Relaxed surfaces of Cr3ReO8 (P-3m1)

Miller indices refer to the conventional cell with roughly a = 5.8 Å, c = 4.3 Å. A slab's termination, or an adsorbate's site, needn't be the most stable one. Unless it was free, the lattice is the bulk crystal's, which may come from another functional.

A (01-11) slab (24 Cr, 64 O and 8 Re atoms), relaxed in r2SCAN:
96
Lattice="5.6666 0 0 -0.054 13.1053 0 0 0 27.4768" pbc="T T F"
O 1.376 4.1 7.44
O 4.343 4.107 7.468
O 4.141 10.717 7.548
O 1.501 10.708 7.56
Re 0.039 4.194 8.586
O 0.019 6.076 8.634
O 0.01 8.601 8.601
Re 2.826 10.726 8.607
O 2.81 12.74 8.626
O 2.847 2.207 8.728
Cr 2.855 4.099 8.719
O 2.829 6.168 8.694
O -0.04 12.886 8.704
O 0.036 2.327 8.939
O 2.835 8.801 8.921
Cr 1.488 0.924 9.025
Cr 4.233 0.942 9.008
Cr 1.358 7.506 8.981
Cr 4.304 7.48 8.972
O 1.459 4.306 10.09
O 4.249 4.3 10.086
O 1.45 10.847 10.219
O 4.22 10.85 10.206
Cr -0.008 12.071 10.43
Cr 2.869 5.786 10.621
O 1.536 0.39 10.807
O 4.243 0.401 10.791
O 1.42 7.007 10.8
O 4.336 7.001 10.799
O 2.888 2.398 11.853
O 0.046 2.538 11.916
O 0.032 8.952 11.915
O 2.85 9.085 11.966
Cr 4.273 10.338 12.05
Cr 1.483 3.76 12.073
Cr 4.294 3.767 12.067
Cr 1.46 10.343 12.052
Re 2.901 0.483 12.165
Re 0.044 7.071 12.195
O 0.045 11.576 12.234
O 2.892 5.034 12.306
O 0.048 5.185 12.259
O 2.857 11.722 12.344
O 1.545 0.646 13.434
O 4.263 0.641 13.43
O 1.431 7.196 13.481
O 4.344 7.197 13.505
Cr 0.069 1.941 13.721
Cr 2.885 8.512 13.759
O 1.522 3.257 13.998
O 4.277 3.256 13.974
O 1.409 9.807 14.045
O 4.357 9.812 14.05
O 0.043 11.836 15.136
O 2.906 5.268 15.22
O 0.062 5.42 15.173
O 2.855 11.982 15.246
Re 2.909 3.382 15.285
Re 0.053 9.971 15.314
Cr 1.494 0.11 15.428
Cr 4.347 0.115 15.43
Cr 1.471 6.694 15.407
Cr 4.327 6.686 15.413
O 0.104 1.369 15.513
O 2.922 1.501 15.564
O 2.908 7.915 15.563
O 0.065 8.055 15.626
O 1.534 3.447 16.68
O 4.284 3.452 16.68
O 1.418 10.063 16.672
O 4.377 10.052 16.689
Cr 0.084 4.668 16.858
Cr 2.907 11.487 17.049
O 1.45 12.711 17.26
O 4.347 12.708 17.273
O 1.494 6.148 17.389
O 4.371 6.153 17.394
Cr 1.596 2.947 18.499
Cr 4.316 2.973 18.507
O 2.918 8.127 18.541
Cr 1.465 9.529 18.454
Cr 4.388 9.512 18.471
O 0.119 1.652 18.559
O 0.125 4.285 18.785
O 2.935 4.377 18.845
Cr 0.099 6.354 18.76
O 0.107 8.246 18.751
O 2.94 10.672 18.776
O 2.944 1.852 18.878
Re 2.914 6.259 18.893
O 0.09 10.818 18.853
Re 0.073 12.833 18.872
O 4.425 12.842 19.931
O 1.398 12.85 19.919
O 4.277 6.347 20.011
O 1.577 6.353 20.039

A (01-11) slab (24 Cr, 64 O and 8 Re atoms), relaxed in r2SCAN with the first 38 atoms held:
96
Lattice="5.6666 0 0 -0.054 13.1053 0 0 0 27.188" pbc="T T F"
O 0.014 6.136 11.899
O 2.82 12.689 11.899
O 2.837 6.284 11.956
O -0.024 12.836 11.956
Cr 1.454 0.974 12.119
Cr 4.287 0.974 12.119
Re 0.024 4.25 12.119
Cr 1.427 7.527 12.119
Cr 4.26 7.527 12.119
Re 2.83 10.803 12.119
O 2.878 2.217 12.282
O 0.034 2.365 12.339
O 0.017 8.769 12.282
O 2.84 8.917 12.339
O 1.382 4.367 13.44
O 4.34 4.365 13.45
O 1.48 10.918 13.45
O 4.189 10.919 13.44
Cr 2.865 5.667 13.738
Cr 0.005 12.22 13.738
O 1.542 0.415 14.037
O 4.251 0.417 14.027
O 1.39 6.969 14.027
O 4.348 6.968 14.037
O 2.89 2.417 15.138
O 0.03 8.969 15.138
O 0.046 2.565 15.195
O 2.853 9.117 15.195
Re 2.9 0.531 15.358
Cr 1.47 3.808 15.358
Cr 4.303 3.808 15.358
Re 0.04 7.084 15.358
Cr 1.443 10.36 15.358
Cr 4.276 10.36 15.358
O 2.894 5.05 15.521
O 0.033 11.603 15.521
O 0.05 5.198 15.578
O 2.856 11.751 15.578
O 1.36 1.227 7.438
O 4.166 7.779 7.438
O 4.286 1.248 7.491
O 1.425 7.8 7.491
O 5.629 3.294 8.521
O 2.769 9.846 8.521
Re 0.045 1.342 8.589
Re 2.852 7.894 8.589
Cr 2.852 1.22 8.716
O 2.79 3.306 8.656
Cr -0.009 7.772 8.716
O 5.596 9.858 8.656
O 2.791 5.932 8.824
O 5.605 5.875 8.75
O 2.744 12.428 8.75
O 5.597 12.485 8.824
Cr 1.337 4.622 8.907
Cr 4.234 4.607 8.924
Cr 1.374 11.16 8.924
Cr 4.144 11.175 8.907
O 1.444 1.457 10.115
O 4.256 1.452 10.092
O 1.396 8.005 10.092
O 4.251 8.009 10.115
Cr 2.84 2.92 10.586
Cr -0.02 9.473 10.586
O 1.39 4.158 10.735
O 4.322 4.152 10.744
O 1.461 10.705 10.744
O 4.196 10.711 10.735
O 1.495 0.62 16.666
O 4.238 0.656 16.707
O 1.378 7.209 16.707
O 4.302 7.173 16.666
Cr 0.05 2.092 17.032
Cr 2.856 8.644 17.032
O 1.487 3.298 17.231
O 4.318 3.307 17.202
O 1.457 9.859 17.202
O 4.293 9.851 17.231
Cr 1.433 0.056 18.392
O 2.808 5.343 18.448
Cr 4.24 6.609 18.392
O 5.615 11.896 18.448
Cr 4.221 0.159 18.529
Cr 1.361 6.711 18.529
O 0.112 1.255 18.829
O 2.836 1.508 18.77
O 2.918 7.808 18.829
O -0.025 8.061 18.77
Re 2.809 3.411 18.858
Re 5.615 9.964 18.858
O 5.53 5.657 18.982
O 2.67 12.209 18.981
O 1.521 3.535 19.938
O 4.167 3.499 19.86
O 1.307 10.052 19.858
O 4.328 10.088 19.939
